Relaxed point defects in PbSe (Fm-3m)

Each is one defect in a periodic cell, named by the atoms that it adds and removes. Nearby atoms may have rearranged, and its site needn't be the most stable one. Unless it was free, the lattice is the bulk crystal's, which may come from another functional.

One Se vacancy (Pb32Se31), relaxed in r2SCAN:
63
Lattice="0 12.3544 0 -12.3544 0 0 0 0 12.3544" pbc="T T T"
Se -9.266 0.005 0.005
Se -3.089 0.001 0.001
Se -12.35 3.089 0.005
Pb -9.266 3.089 0.048
Se -6.182 3.089 0.005
Se -9.266 6.173 0.005
Se -3.089 6.177 0.001
Se -6.178 9.266 0.001
Pb -3.089 9.266 -0.001
Se 0.001 9.266 0.001
Se -12.35 0.005 3.089
Pb -9.266 0.048 3.089
Se -6.182 0.005 3.089
Pb -12.307 3.089 3.089
Pb -6.225 3.089 3.089
Se -3.089 3.089 3.089
Pb -9.266 6.13 3.089
Se -12.35 6.173 3.089
Se -6.182 6.173 3.089
Pb -3.089 6.181 3.089
Se -9.266 9.266 3.089
Pb -6.174 9.266 3.089
Se -3.089 9.266 3.089
Pb -0.004 9.266 3.089
Pb -3.089 12.351 3.089
Pb -9.266 3.089 6.13
Se -9.266 0.005 6.173
Se -3.089 0.001 6.177
Se -12.35 3.089 6.173
Se -6.182 3.089 6.173
Pb -3.089 3.089 6.181
Se -9.266 6.173 6.173
Pb -6.173 6.181 6.181
Se -3.089 6.177 6.177
Pb -0.004 6.181 6.181
Pb -9.266 9.266 6.181
Se -6.178 9.266 6.177
Pb -3.089 9.266 6.178
Se 0.001 9.266 6.177
Pb -6.173 12.35 6.181
Pb -0.004 12.35 6.181
Se -6.178 0.001 9.266
Pb -3.089 -0.001 9.266
Se 0.001 0.001 9.266
Se -9.266 3.089 9.266
Pb -6.174 3.089 9.266
Se -3.089 3.089 9.266
Pb -0.004 3.089 9.266
Pb -9.266 6.181 9.266
Se -6.178 6.177 9.266
Pb -3.089 6.178 9.266
Se 0.001 6.177 9.266
Se -9.266 9.266 9.266
Pb -6.176 9.266 9.266
Se -3.089 9.266 9.266
Pb -0.001 9.266 9.266
Pb -9.266 12.351 9.266
Pb -3.089 3.089 12.351
Pb -6.173 6.181 12.35
Pb -0.004 6.181 12.35
Pb -9.266 9.266 12.351
Pb -6.173 12.35 12.35
Pb -0.004 12.35 12.35
